Relaxed point defects in BiSb7Te12 (C2/m)

Each is one defect in a periodic cell, named by the atoms that it adds and removes. Nearby atoms may have rearranged, and its site needn't be the most stable one. Unless it was free, the lattice is the bulk crystal's, which may come from another functional.

Co in place of one Sb atom (Bi4CoSb27Te48, charge -1, atomic moments summing to 2.7 μB), relaxed in r2SCAN+rVV10:
80
Lattice="-2.4927 8.5958 -10.3445 -2.4927 -8.5958 -10.3445 -14.898 0 0.0072" pbc="T T T"
Te -12.516 -0.003 -20.669
Co -14.966 0.004 -18.753
Bi -7.477 -0.002 -18.674
Te -13.806 -1.95 -17.244
Te -17.219 -0.003 -17.218
Te -13.81 1.951 -17.231
Te -6.179 -2.198 -16.968
Te -10.062 -0.004 -16.975
Te -6.179 2.188 -16.967
Te -8.724 -2.198 -14.059
Te -4.855 0.003 -14.054
Te -8.725 2.205 -14.066
Te -12.427 -4.276 -14.008
Te -4.955 -4.293 -14.015
Te -16.098 -2.174 -13.97
Te -12.435 0.001 -14
Te -16.098 2.176 -13.981
Te -12.434 4.279 -14.012
Te -4.956 4.302 -14.019
Sb -7.48 -4.291 -12.351
Sb -7.482 4.291 -12.359
Sb -11.186 -6.447 -12.332
Sb -3.771 -6.446 -12.319
Sb -14.919 -4.338 -12.308
Sb -11.19 -2.155 -12.325
Sb -3.695 -2.159 -12.319
Bi -7.404 0.002 -12.347
Sb -11.193 2.153 -12.326
Sb -3.692 2.157 -12.325
Sb -14.924 4.333 -12.31
Sb -11.192 6.442 -12.332
Sb -3.771 6.445 -12.32
Sb -14.876 0 -12.246
Te -6.232 -6.436 -10.356
Te -9.937 -4.298 -10.356
Te -9.937 4.297 -10.356
Te -6.234 6.431 -10.356
Te -2.493 -4.299 -10.342
Te -13.673 -2.161 -10.341
Te -6.198 -2.167 -10.327
Te -17.384 0.001 -10.327
Te -9.927 0.001 -10.344
Te -13.671 2.163 -10.344
Te -6.196 2.169 -10.329
Te -2.494 4.299 -10.341
Te -13.583 -6.574 -10.23
Te -13.579 6.569 -10.245
Sb -16.087 -6.465 -8.368
Sb -8.77 -6.475 -8.358
Sb -8.69 -2.172 -8.355
Sb -4.992 0.003 -8.389
Sb -8.691 2.174 -8.357
Sb -12.396 4.342 -8.355
Sb -16.087 6.465 -8.364
Sb -8.767 6.479 -8.361
Sb -12.402 -4.343 -8.349
Sb -4.948 -4.322 -8.315
Sb -16.158 -2.162 -8.341
Bi -12.418 0.001 -8.322
Sb -16.155 2.164 -8.344
Sb -4.952 4.323 -8.314
Te -14.897 -4.334 -6.669
Te -7.485 -4.317 -6.671
Te -3.754 -2.156 -6.664
Te -7.462 -0.003 -6.677
Te -3.754 2.149 -6.666
Te -14.895 4.326 -6.672
Te -7.487 4.308 -6.669
Te -11.153 -2.244 -6.622
Te -14.992 -0.004 -6.623
Te -11.147 2.239 -6.625
Te -13.686 -2.212 -3.699
Te -6.2 -2.139 -3.662
Te -9.851 0.004 -3.723
Te -6.199 2.147 -3.66
Te -13.685 2.223 -3.702
Te -2.52 0.004 -3.636
Bi -12.412 0.005 -1.984
Sb -5.036 -0.002 -1.886
Te -0.008 -0.001 -0.004

Co in place of one Sb atom (Bi4CoSb27Te48, charge +1, atomic moments summing to 0.7 μB), relaxed in r2SCAN+rVV10:
80
Lattice="-2.4927 8.5958 -10.3445 -2.4927 -8.5958 -10.3445 -14.898 0 0.0072" pbc="T T T"
Te -12.691 -0.004 -20.549
Co -14.914 0.006 -19.007
Bi -7.469 0.001 -18.637
Te -13.885 -1.79 -17.375
Te -16.983 -0.005 -17.378
Te -13.887 1.79 -17.356
Te -10.07 -0.003 -16.968
Te -6.154 -2.188 -16.943
Te -6.152 2.183 -16.944
Te -8.724 -2.198 -14.062
Te -4.83 0.003 -14.053
Te -8.727 2.204 -14.064
Te -4.959 -4.293 -14.004
Te -12.434 -4.243 -14.037
Te -16.104 -2.146 -13.951
Te -12.432 -0.003 -13.989
Te -16.116 2.14 -13.969
Te -12.443 4.245 -14.044
Te -4.958 4.298 -14.007
Sb -11.182 -6.439 -12.361
Sb -14.942 -4.284 -12.389
Sb -14.95 4.275 -12.397
Sb -11.191 6.437 -12.358
Sb -3.759 -6.414 -12.28
Sb -7.475 -4.291 -12.342
Sb -11.171 -2.15 -12.32
Sb -3.727 -2.15 -12.278
Bi -7.419 0.001 -12.344
Sb -11.181 2.144 -12.322
Sb -3.726 2.149 -12.285
Sb -7.477 4.289 -12.345
Sb -3.763 6.413 -12.28
Sb -14.842 -0.001 -12.188
Te -9.941 -4.306 -10.355
Te -9.945 4.305 -10.354
Te -6.236 -6.44 -10.347
Te -2.489 -4.303 -10.332
Te -13.678 -2.169 -10.323
Te -6.201 -2.174 -10.322
Te -9.932 0.001 -10.336
Te -2.494 0.001 -10.312
Te -13.677 2.173 -10.324
Te -6.199 2.175 -10.322
Te -2.49 4.303 -10.334
Te -6.238 6.44 -10.344
Te -13.525 -6.686 -10.158
Te -13.519 6.688 -10.157
Sb -16.077 -6.456 -8.38
Sb -8.756 -6.485 -8.377
Sb -12.413 -4.361 -8.367
Sb -4.992 0.003 -8.351
Sb -12.405 4.357 -8.366
Sb -16.078 6.458 -8.38
Sb -8.755 6.487 -8.376
Sb -4.95 -4.332 -8.299
Sb -16.161 -2.156 -8.311
Sb -8.702 -2.185 -8.313
Bi -12.407 0.002 -8.303
Sb -16.158 2.162 -8.312
Sb -8.702 2.188 -8.316
Sb -4.954 4.336 -8.299
Te -14.891 -4.333 -6.668
Te -7.478 -0.002 -6.65
Te -14.89 4.329 -6.666
Te -7.495 -4.324 -6.645
Te -11.155 -2.278 -6.601
Te -3.76 -2.159 -6.643
Te -14.995 -0.001 -6.597
Te -3.759 2.155 -6.644
Te -11.148 2.27 -6.599
Te -7.497 4.318 -6.644
Te -13.719 -2.213 -3.712
Te -6.205 -2.142 -3.678
Te -9.86 0.004 -3.747
Te -6.2 2.146 -3.678
Te -13.712 2.222 -3.717
Te -2.527 0.004 -3.64
Bi -12.418 0.003 -2.006
Sb -4.955 -0.003 -1.985
Te -0.005 0 0.002

Cr in place of one Sb atom (Bi4CrSb27Te48, charge +3, atomic moments summing to 2 μB), relaxed in r2SCAN+rVV10:
80
Lattice="-2.4927 8.5958 -10.3445 -2.4927 -8.5958 -10.3445 -14.898 0 0.0072" pbc="T T T"
Te -4.989 0 -20.684
Te -12.594 -0.004 -20.578
Cr -14.914 -0.002 -18.957
Bi -7.479 0.002 -18.637
Te -13.803 -1.921 -17.227
Te -17.143 -0.002 -17.236
Te -13.811 1.923 -17.22
Te -6.155 -2.199 -16.95
Te -10.066 -0.005 -16.934
Te -6.155 2.19 -16.945
Te -8.729 -2.207 -14.068
Te -4.84 0.002 -14.085
Te -8.733 2.217 -14.07
Te -12.415 -4.274 -14.024
Te -4.969 -4.296 -14.001
Te -16.118 -2.135 -14.008
Te -12.424 -0.006 -14.016
Te -16.127 2.128 -14.02
Te -12.423 4.273 -14.038
Te -4.965 4.305 -14.006
Sb -14.954 -4.267 -12.415
Bi -7.417 0.001 -12.361
Sb -14.959 4.26 -12.425
Sb -11.179 6.441 -12.353
Sb -11.171 -6.445 -12.347
Sb -3.757 -6.424 -12.281
Sb -7.474 -4.294 -12.337
Sb -11.168 -2.149 -12.317
Sb -3.73 -2.142 -12.301
Sb -11.177 2.141 -12.321
Sb -3.732 2.14 -12.308
Sb -7.472 4.293 -12.342
Sb -3.754 6.422 -12.284
Sb -14.852 -0.003 -12.241
Te -6.225 -6.441 -10.347
Te -9.942 -4.302 -10.34
Te -2.494 -4.299 -10.341
Te -13.682 -2.168 -10.327
Te -6.2 -2.172 -10.328
Te -9.939 0 -10.332
Te -2.492 0.001 -10.321
Te -13.684 2.172 -10.329
Te -6.2 2.172 -10.329
Te -9.941 4.298 -10.345
Te -2.492 4.299 -10.343
Te -6.223 6.444 -10.348
Te -13.57 -6.587 -10.218
Te -13.568 6.584 -10.228
Sb -16.098 -6.453 -8.362
Sb -12.413 -4.334 -8.351
Sb -12.399 4.34 -8.357
Sb -16.094 6.453 -8.364
Sb -8.746 -6.471 -8.339
Sb -4.949 -4.321 -8.314
Sb -8.707 -2.168 -8.313
Sb -16.17 -2.146 -8.327
Bi -12.437 0.003 -8.319
Sb -5.005 0.002 -8.35
Sb -16.168 2.153 -8.32
Sb -8.709 2.171 -8.316
Sb -4.953 4.324 -8.318
Sb -8.741 6.47 -8.34
Te -14.893 -4.315 -6.659
Te -14.885 4.314 -6.659
Te -7.485 -4.313 -6.648
Te -11.159 -2.251 -6.603
Te -3.758 -2.152 -6.646
Te -15.007 -0.001 -6.59
Te -7.477 -0.003 -6.64
Te -3.763 2.149 -6.645
Te -11.157 2.249 -6.603
Te -7.484 4.303 -6.648
Te -13.717 -2.203 -3.725
Te -6.199 -2.138 -3.681
Te -9.853 0.005 -3.747
Te -2.491 0.005 -3.674
Te -6.199 2.146 -3.682
Te -13.718 2.213 -3.725
Bi -12.409 0.004 -2.01
Sb -4.913 -0.002 -2.011

Cr in place of one Sb atom (Bi4CrSb27Te48, charge +1, atomic moments summing to 2 μB), relaxed in r2SCAN+rVV10:
80
Lattice="-2.4927 8.5958 -10.3445 -2.4927 -8.5958 -10.3445 -14.898 0 0.0072" pbc="T T T"
Te -4.991 0 -20.685
Te -12.593 -0.002 -20.595
Cr -14.929 -0.002 -18.97
Bi -7.474 0.002 -18.652
Te -13.81 -1.912 -17.244
Te -17.136 -0.005 -17.239
Te -13.821 1.912 -17.236
Te -6.157 -2.192 -16.952
Te -10.062 -0.003 -16.951
Te -6.156 2.187 -16.953
Te -8.732 -2.203 -14.062
Te -4.841 0.003 -14.07
Te -8.732 2.21 -14.064
Te -12.424 -4.267 -14.029
Te -4.96 -4.3 -14.009
Te -16.116 -2.131 -13.992
Te -12.435 -0.004 -14.005
Te -16.122 2.13 -14.003
Te -12.431 4.268 -14.035
Te -4.959 4.303 -14.013
Sb -11.169 -6.436 -12.35
Sb -14.951 -4.275 -12.401
Sb -14.957 4.271 -12.408
Sb -3.757 -6.422 -12.286
Sb -7.476 -4.292 -12.341
Sb -11.181 -2.155 -12.317
Sb -3.728 -2.149 -12.3
Bi -7.425 0.001 -12.349
Sb -11.186 2.146 -12.319
Sb -3.727 2.149 -12.304
Sb -7.476 4.29 -12.346
Sb -11.179 6.432 -12.348
Sb -3.758 6.42 -12.287
Sb -14.855 -0.002 -12.216
Te -6.231 -6.439 -10.347
Te -9.937 -4.3 -10.344
Te -2.494 -4.3 -10.338
Te -13.68 -2.169 -10.33
Te -6.203 -2.171 -10.323
Te -9.936 0.001 -10.333
Te -2.495 0.002 -10.32
Te -13.678 2.172 -10.334
Te -6.202 2.172 -10.324
Te -9.939 4.298 -10.348
Te -2.493 4.299 -10.34
Te -6.229 6.438 -10.348
Te -13.571 -6.578 -10.228
Te -13.571 6.575 -10.239
Sb -16.092 -6.451 -8.37
Sb -8.745 -6.468 -8.352
Sb -4.996 0.003 -8.361
Sb -16.092 6.451 -8.368
Sb -8.739 6.47 -8.354
Sb -12.407 -4.329 -8.341
Sb -4.949 -4.323 -8.312
Sb -16.166 -2.153 -8.327
Sb -8.699 -2.174 -8.325
Bi -12.426 0.002 -8.326
Sb -16.161 2.159 -8.324
Sb -8.699 2.178 -8.328
Sb -12.397 4.33 -8.345
Sb -4.951 4.326 -8.313
Te -14.898 -4.321 -6.657
Te -3.755 -2.155 -6.65
Te -7.473 -0.001 -6.654
Te -3.755 2.15 -6.651
Te -14.893 4.319 -6.656
Te -7.487 -4.312 -6.647
Te -11.157 -2.249 -6.602
Te -15.004 -0.003 -6.601
Te -11.151 2.247 -6.604
Te -7.484 4.305 -6.648
Te -13.716 -2.201 -3.716
Te -6.197 -2.141 -3.676
Te -9.851 0.004 -3.733
Te -2.505 0.003 -3.658
Te -6.195 2.146 -3.676
Te -13.711 2.214 -3.718
Bi -12.413 0.003 -1.998
Sb -4.931 -0.003 -1.985

Cr in place of one Sb atom (Bi4CrSb27Te48, charge -1, atomic moments summing to 3.3 μB), loosely relaxed in r2SCAN+rVV10:
80
Lattice="-2.4927 8.5958 -10.3445 -2.4927 -8.5958 -10.3445 -14.898 0 0.0072" pbc="T T T"
Cr -14.939 -0.001 -18.917
Bi -7.474 -0.001 -18.664
Te -13.781 -1.952 -17.206
Te -13.788 1.946 -17.202
Te -17.291 -0.005 -17.132
Te -6.188 -2.207 -16.962
Te -10.062 -0.006 -16.972
Te -6.188 2.199 -16.964
Te -8.729 -2.206 -14.057
Te -4.856 0.004 -14.055
Te -8.729 2.213 -14.062
Te -12.422 -4.269 -14.013
Te -4.957 -4.299 -14.005
Te -16.111 -2.139 -13.982
Te -12.43 -0.001 -13.989
Te -16.111 2.141 -13.989
Te -12.429 4.273 -14.021
Te -4.955 4.306 -14.01
Sb -14.943 -4.304 -12.373
Bi -7.413 0.001 -12.355
Sb -14.948 4.296 -12.385
Sb -7.476 4.29 -12.351
Sb -11.177 -6.447 -12.349
Sb -3.776 -6.445 -12.302
Sb -7.477 -4.29 -12.342
Sb -11.19 -2.155 -12.308
Sb -3.713 -2.159 -12.299
Sb -11.195 2.152 -12.309
Sb -3.714 2.156 -12.304
Sb -11.188 6.443 -12.345
Sb -3.772 6.442 -12.301
Sb -14.867 -0.005 -12.217
Te -6.227 -6.442 -10.357
Te -9.94 4.305 -10.353
Te -6.226 6.438 -10.357
Te -9.94 -4.308 -10.349
Te -2.49 -4.298 -10.34
Te -13.675 -2.169 -10.334
Te -6.207 -2.162 -10.329
Te -9.931 0.002 -10.341
Te -2.488 0.001 -10.322
Te -13.673 2.17 -10.338
Te -6.203 2.165 -10.333
Te -2.491 4.297 -10.342
Te -13.586 -6.56 -10.242
Te -13.578 6.568 -10.243
Sb -8.75 -6.467 -8.363
Sb -4.981 0.003 -8.374
Sb -8.694 2.173 -8.356
Sb -8.748 6.468 -8.363
Sb -16.095 -6.478 -8.339
Sb -12.394 -4.351 -8.337
Sb -4.949 -4.316 -8.336
Sb -16.151 -2.165 -8.337
Sb -8.695 -2.169 -8.349
Bi -12.421 0.001 -8.334
Sb -16.148 2.173 -8.339
Sb -4.949 4.32 -8.335
Sb -12.387 4.35 -8.342
Sb -16.094 6.479 -8.338
Te -14.899 -4.337 -6.658
Te -7.488 -4.318 -6.673
Te -3.756 -2.157 -6.66
Te -7.468 -0.002 -6.673
Te -3.756 2.149 -6.662
Te -14.894 4.332 -6.659
Te -7.488 4.311 -6.672
Te -11.15 -2.245 -6.612
Te -14.992 -0.002 -6.62
Te -11.143 2.238 -6.614
Te -13.692 -2.201 -3.714
Te -6.194 -2.14 -3.667
Te -9.847 0.004 -3.733
Te -6.191 2.15 -3.665
Te -13.688 2.213 -3.714
Te -2.485 0.002 -3.649
Bi -12.414 0.004 -2.004
Sb -5.009 -0.002 -1.914
Te -7.533 -0.001 0.004
Te 0.001 -0.001 0

Cr in place of one Sb atom (Bi4CrSb27Te48, atomic moments summing to 2.6 μB), relaxed in r2SCAN+rVV10:
80
Lattice="-2.4927 8.5958 -10.3445 -2.4927 -8.5958 -10.3445 -14.898 0 0.0072" pbc="T T T"
Te -12.601 -0.006 -20.616
Cr -14.937 -0.007 -18.993
Bi -7.479 -0.007 -18.67
Te -13.816 -1.904 -17.257
Te -13.82 1.891 -17.252
Te -17.136 -0.007 -17.244
Te -6.158 -2.193 -16.967
Te -10.065 -0.01 -16.966
Te -6.161 2.175 -16.968
Te -8.735 -2.207 -14.056
Te -4.84 -0.004 -14.062
Te -8.734 2.2 -14.06
Te -12.431 -4.263 -14.028
Te -4.958 -4.297 -14.004
Te -16.119 -2.136 -13.98
Te -12.442 -0.008 -13.995
Te -16.127 2.129 -13.987
Te -12.437 4.252 -14.03
Te -4.96 4.294 -14.008
Sb -11.173 -6.443 -12.361
Sb -14.953 -4.283 -12.387
Sb -14.958 4.269 -12.391
Sb -11.183 6.425 -12.356
Sb -3.761 -6.425 -12.293
Sb -7.478 -4.294 -12.338
Sb -11.19 -2.159 -12.31
Sb -3.73 -2.154 -12.29
Bi -7.429 -0.006 -12.345
Sb -11.195 2.139 -12.311
Sb -3.733 2.143 -12.293
Sb -7.48 4.281 -12.345
Sb -3.758 6.414 -12.291
Sb -14.863 -0.009 -12.21
Te -6.233 -6.447 -10.358
Te -9.939 -4.309 -10.35
Te -9.94 4.294 -10.352
Te -6.233 6.431 -10.358
Te -13.578 -6.582 -10.254
Te -2.495 -4.306 -10.341
Te -13.684 -2.178 -10.331
Te -6.207 -2.177 -10.324
Te -9.94 -0.005 -10.331
Te -2.501 -0.005 -10.32
Te -13.681 2.166 -10.335
Te -6.21 2.165 -10.323
Te -2.497 4.293 -10.343
Te -13.574 6.572 -10.262
Sb -16.093 -6.461 -8.385
Sb -8.741 -6.478 -8.37
Sb -12.41 -4.347 -8.352
Sb -4.997 -0.003 -8.368
Sb -12.4 4.33 -8.358
Sb -16.09 6.452 -8.385
Sb -8.743 6.469 -8.372
Sb -4.953 -4.335 -8.326
Sb -16.169 -2.16 -8.334
Sb -8.7 -2.183 -8.337
Bi -12.428 -0.007 -8.327
Sb -16.163 2.154 -8.332
Sb -8.701 2.172 -8.338
Sb -4.954 4.325 -8.325
Te -14.908 -4.334 -6.672
Te -7.494 -4.323 -6.66
Te -3.763 -2.166 -6.662
Te -7.476 -0.007 -6.661
Te -3.761 2.146 -6.663
Te -14.903 4.318 -6.674
Te -7.495 4.306 -6.662
Te -11.16 -2.265 -6.613
Te -15.011 -0.009 -6.612
Te -11.154 2.245 -6.61
Te -13.712 -2.214 -3.715
Te -6.196 -2.151 -3.678
Te -9.847 -0.003 -3.737
Te -2.506 -0.002 -3.66
Te -6.195 2.146 -3.678
Te -13.709 2.214 -3.715
Bi -12.42 -0.004 -2.013
Sb -4.937 -0.008 -1.992
Te -0.008 -0.005 -0.009

Mn in place of one Sb atom (Bi4MnSb27Te48, charge +4, atomic moments summing to 2.5 μB), relaxed in r2SCAN+rVV10:
80
Lattice="-2.4927 8.5958 -10.3445 -2.4927 -8.5958 -10.3445 -14.898 0 0.0072" pbc="T T T"
Sb -14.948 0.017 -18.672
Bi -7.475 -0.006 -18.627
Te -13.722 -2.142 -16.968
Te -17.406 0.031 -16.991
Te -13.73 2.168 -16.996
Te -6.173 2.227 -16.957
Te -6.179 -2.219 -16.932
Te -10.053 0.005 -16.939
Te -8.767 -2.208 -14.051
Te -16.135 -2.14 -14.07
Te -4.901 0.006 -14.078
Te -12.442 -4.293 -14.034
Te -4.985 -4.303 -14.025
Te -12.445 0.026 -14.04
Te -16.122 2.176 -14.031
Te -8.727 2.238 -14.044
Te -12.408 4.3 -14.016
Te -4.949 4.306 -13.974
Sb -3.755 -6.475 -12.389
Sb -14.934 -4.31 -12.381
Sb -11.186 -2.154 -12.391
Sb -3.716 -2.146 -12.374
Sb -3.722 2.178 -12.39
Sb -11.137 6.451 -12.36
Sb -11.158 -6.461 -12.322
Sb -7.481 -4.32 -12.299
Sb -14.893 0.006 -12.34
Bi -7.453 0.02 -12.322
Sb -11.181 2.167 -12.309
Sb -14.898 4.308 -12.327
Sb -7.487 4.298 -12.297
Sb -3.693 6.435 -12.261
Te -9.931 -8.585 -10.337
Te -2.489 -8.584 -10.329
Te -13.657 -6.43 -10.346
Te -6.231 -6.432 -10.331
Te -9.939 -4.285 -10.341
Te -13.856 -2.157 -10.254
Te -6.197 -2.167 -10.335
Te -9.951 -0.008 -10.32
Te -13.677 2.152 -10.342
Te -6.2 2.158 -10.323
Te -9.929 4.286 -10.332
Te -2.488 4.281 -10.329
Te -13.643 6.425 -10.324
Te -6.222 6.438 -10.31
Te -17.329 -4.173 -10.241
Te -17.329 -0.136 -10.233
Mn -16.181 -2.158 -8.615
Sb -16.146 -6.403 -8.369
Sb -4.964 -0.012 -8.369
Sb -16.17 2.103 -8.353
Sb -8.726 -6.439 -8.339
Sb -12.433 -4.27 -8.349
Sb -4.944 -4.288 -8.329
Sb -8.674 -2.152 -8.313
Bi -12.452 -0.017 -8.307
Sb -8.691 2.147 -8.343
Sb -12.417 4.281 -8.277
Sb -4.955 4.307 -8.305
Sb -16.123 6.44 -8.336
Sb -8.715 6.451 -8.3
Te -15.016 -4.081 -6.9
Te -3.532 -2.152 -6.875
Te -15.111 -0.221 -6.831
Te -3.743 2.13 -6.66
Te -7.466 4.285 -6.653
Te -7.44 -4.29 -6.647
Te -11.15 -2.228 -6.603
Te -7.437 -0.019 -6.643
Te -11.154 2.183 -6.591
Te -14.92 4.265 -6.647
Te -13.679 -2.233 -3.704
Te -6.141 -2.145 -3.681
Te -9.824 -0.001 -3.73
Te -6.174 2.141 -3.657
Te -13.701 2.177 -3.746
Te -2.464 -0.008 -3.64
Bi -12.384 -0.023 -2.009
Sb -4.968 -0.009 -1.931

Mn in place of one Sb atom (Bi4MnSb27Te48, charge +2, atomic moments summing to 2.5 μB), relaxed in r2SCAN+rVV10:
80
Lattice="-2.4927 8.5958 -10.3445 -2.4927 -8.5958 -10.3445 -14.898 0 0.0072" pbc="T T T"
Te -4.988 -0.001 -20.681
Te -12.599 -0.003 -20.602
Mn -14.909 -0.002 -18.958
Bi -7.469 -0.001 -18.636
Te -13.806 -1.947 -17.221
Te -17.141 -0.004 -17.235
Te -13.813 1.945 -17.215
Te -10.067 -0.005 -16.954
Te -6.157 -2.207 -16.945
Te -6.159 2.2 -16.947
Te -8.726 -2.201 -14.067
Te -4.849 0.003 -14.06
Te -8.727 2.208 -14.069
Te -12.431 4.261 -14.05
Te -12.425 -4.257 -14.047
Te -4.96 -4.294 -14.003
Te -16.104 -2.141 -13.97
Te -12.423 0 -13.989
Te -16.114 2.138 -13.982
Te -4.961 4.301 -14.007
Sb -11.172 -6.438 -12.381
Sb -14.936 -4.291 -12.397
Bi -7.43 0.001 -12.356
Sb -14.946 4.282 -12.408
Sb -11.179 6.435 -12.378
Sb -3.757 -6.415 -12.277
Sb -7.474 -4.286 -12.344
Sb -11.172 -2.155 -12.322
Sb -3.734 -2.142 -12.299
Sb -11.177 2.15 -12.322
Sb -3.734 2.143 -12.305
Sb -7.475 4.284 -12.349
Sb -3.758 6.411 -12.278
Sb -14.849 -0.001 -12.21
Te -9.942 -4.305 -10.352
Te -9.946 4.303 -10.352
Te -6.246 -6.442 -10.336
Te -17.384 -4.307 -10.326
Te -13.678 -2.171 -10.329
Te -6.195 -2.173 -10.33
Te -9.932 0.001 -10.347
Te -2.495 0.002 -10.32
Te -13.677 2.178 -10.332
Te -6.195 2.173 -10.33
Te -17.385 4.308 -10.327
Te -6.242 6.439 -10.334
Te -13.574 -6.581 -10.225
Te -13.573 6.58 -10.23
Sb -8.743 -6.463 -8.353
Sb -16.105 -6.446 -8.361
Sb -4.988 0.002 -8.354
Sb -16.102 6.449 -8.358
Sb -8.741 6.464 -8.351
Sb -12.406 -4.319 -8.345
Sb -4.945 -4.317 -8.314
Sb -8.698 -2.18 -8.328
Sb -16.168 -2.145 -8.318
Bi -12.418 0.003 -8.325
Sb -16.164 2.155 -8.314
Sb -8.7 2.184 -8.332
Sb -12.397 4.319 -8.343
Sb -4.948 4.319 -8.314
Te -14.9 -4.315 -6.667
Te -7.481 -4.316 -6.657
Te -7.478 -0.001 -6.659
Te -14.898 4.313 -6.661
Te -7.481 4.31 -6.654
Te -11.158 -2.251 -6.61
Te -3.761 -2.156 -6.648
Te -14.993 0 -6.607
Te -3.761 2.148 -6.649
Te -11.155 2.243 -6.607
Te -9.857 0.004 -3.758
Te -13.72 -2.204 -3.721
Te -6.199 -2.147 -3.691
Te -13.719 2.214 -3.722
Te -6.195 2.153 -3.689
Te -2.523 0.003 -3.638
Bi -12.416 0.004 -2.018
Sb -4.952 -0.004 -1.987

Mn in place of one Sb atom (Bi4MnSb27Te48, atomic moments summing to 3.9 μB), loosely relaxed in r2SCAN+rVV10:
80
Lattice="-2.4927 8.5958 -10.3445 -2.4927 -8.5958 -10.3445 -14.898 0 0.0072" pbc="T T T"
Sb -14.939 0.013 -18.718
Bi -7.46 0.02 -18.664
Te -6.18 -2.218 -16.953
Te -13.705 -2.141 -16.995
Te -17.396 0.012 -17.011
Te -10.037 0.006 -16.96
Te -13.713 2.162 -17.018
Te -6.167 2.228 -16.946
Te -8.74 -2.212 -14.064
Te -4.877 -0.005 -14.051
Te -8.72 2.221 -14.052
Te -12.43 -4.289 -14.017
Te -4.95 -4.29 -14.011
Te -16.138 -2.14 -14.037
Te -12.439 0.014 -14.008
Te -16.131 2.156 -14.029
Te -12.41 4.291 -14.02
Te -4.954 4.3 -13.991
Sb -3.746 -6.447 -12.358
Sb -14.946 -4.305 -12.362
Sb -3.718 2.153 -12.352
Sb -14.927 4.307 -12.361
Sb -11.162 -6.448 -12.335
Sb -7.491 -4.291 -12.349
Sb -11.244 -2.158 -12.296
Sb -3.713 -2.147 -12.311
Sb -14.907 -0.005 -12.314
Bi -7.458 -0.005 -12.338
Sb -11.189 2.163 -12.315
Sb -7.465 4.284 -12.316
Sb -11.14 6.444 -12.345
Sb -3.713 6.431 -12.25
Te -13.655 -6.433 -10.351
Te -9.937 -4.296 -10.359
Te -13.728 -2.158 -10.356
Te -13.678 2.162 -10.354
Te -6.224 -6.441 -10.345
Te -17.34 -4.212 -10.264
Te -6.199 -2.168 -10.332
Te -17.35 -0.076 -10.274
Te -9.943 -0.006 -10.347
Te -6.197 2.161 -10.342
Te -17.387 4.299 -10.341
Te -9.934 4.297 -10.34
Te -13.656 6.433 -10.334
Te -6.22 6.437 -10.32
Te -17.385 8.593 -10.337
Mn -16.204 -2.151 -8.504
Sb -8.711 -6.436 -8.358
Sb -8.679 2.147 -8.371
Sb -16.122 6.437 -8.359
Sb -16.117 -6.372 -8.344
Sb -12.457 -4.275 -8.33
Sb -4.923 -4.27 -8.299
Sb -8.698 -2.162 -8.345
Sb -4.947 -0.054 -8.345
Bi -12.488 -0.011 -8.325
Sb -16.146 2.085 -8.329
Sb -12.411 4.284 -8.317
Sb -4.937 4.288 -8.319
Sb -8.71 6.448 -8.323
Te -14.962 -4.192 -6.791
Te -7.475 -4.299 -6.666
Te -3.673 -2.157 -6.736
Te -15.063 -0.111 -6.746
Te -7.464 -0.012 -6.674
Te -14.909 4.286 -6.663
Te -7.462 4.273 -6.661
Te -11.177 -2.217 -6.615
Te -3.738 2.119 -6.646
Te -11.152 2.187 -6.626
Te -13.706 -2.212 -3.716
Te -6.181 -2.142 -3.662
Te -9.838 0 -3.724
Te -6.174 2.137 -3.674
Te -13.693 2.206 -3.731
Te -2.471 0.005 -3.645
Bi -12.402 -0.01 -2.015
Sb -4.945 0.004 -1.923
Te -7.448 -0.002 0.003

Mn in place of one Sb atom (Bi4MnSb27Te48, charge -2, atomic moments summing to 4 μB), relaxed in r2SCAN+rVV10:
80
Lattice="-2.4927 8.5958 -10.3445 -2.4927 -8.5958 -10.3445 -14.898 0 0.0072" pbc="T T T"
Sb -14.927 0 -18.75
Bi -7.479 -0.012 -18.71
Te -6.195 -2.215 -16.988
Te -13.683 -2.149 -17.028
Te -17.405 0.009 -17.032
Te -10.034 0.009 -16.973
Te -13.696 2.14 -17.025
Te -6.196 2.207 -17.002
Te -8.735 -2.187 -14.065
Te -4.894 0.025 -14.073
Te -12.409 -4.286 -14.022
Te -4.968 -4.309 -14.02
Te -16.128 -2.125 -14.017
Te -12.41 0.024 -14.002
Te -16.145 2.161 -14.007
Te -12.403 4.291 -14.005
Te -8.669 2.345 -13.906
Te -5.091 4.307 -13.892
Sb -14.929 -4.312 -12.365
Sb -7.492 -4.3 -12.356
Bi -7.462 0.044 -12.359
Sb -11.166 -6.462 -12.336
Sb -3.763 -6.461 -12.338
Sb -11.195 -2.156 -12.326
Sb -3.733 -2.141 -12.349
Sb -14.896 0.013 -12.292
Sb -11.147 2.171 -12.316
Sb -3.758 2.177 -12.344
Sb -14.927 4.296 -12.34
Sb -11.125 6.421 -12.32
Sb -3.788 6.4 -12.324
Mn -7.44 4.303 -12.206
Te -13.655 -6.439 -10.36
Te -6.224 -6.441 -10.353
Te -17.395 -4.299 -10.367
Te -9.942 -4.304 -10.354
Te -13.676 -2.167 -10.364
Te -6.208 -2.162 -10.355
Te -2.495 0.001 -10.354
Te -6.252 2.251 -10.392
Te -9.862 4.294 -10.353
Te -6.267 6.361 -10.377
Te -9.942 -0.006 -10.339
Te -13.677 2.165 -10.333
Te -2.493 4.294 -10.342
Te -13.655 6.422 -10.324
Sb -16.152 -6.437 -8.394
Sb -8.707 -6.44 -8.364
Sb -4.969 -4.309 -8.403
Sb -8.677 -2.17 -8.376
Sb -16.179 -2.146 -8.387
Sb -4.979 -0.006 -8.413
Sb -8.666 2.145 -8.358
Sb -16.143 2.156 -8.364
Sb -12.35 4.286 -8.371
Sb -4.95 4.296 -8.357
Sb -16.118 6.431 -8.37
Sb -12.422 -4.297 -8.346
Bi -12.438 -0.006 -8.344
Sb -8.693 6.457 -8.347
Te -14.937 -4.313 -6.683
Te -7.456 -4.298 -6.679
Te -3.756 -2.153 -6.702
Te -7.447 -0.027 -6.685
Te -3.756 2.124 -6.695
Te -14.912 4.301 -6.679
Te -7.462 4.277 -6.668
Te -11.15 -2.226 -6.633
Te -15.009 -0.026 -6.634
Te -11.134 2.19 -6.631
Te -13.716 -2.225 -3.706
Te -9.813 -0.027 -3.713
Te -2.508 -0.02 -3.668
Te -6.192 2.12 -3.676
Te -13.685 2.193 -3.728
Te -6.132 -2.27 -3.519
Sb -4.977 -0.057 -1.961
Bi -12.401 -0.026 -2.011
Te -14.897 -0.005 -0.003
Te -7.45 -0.001 0.005
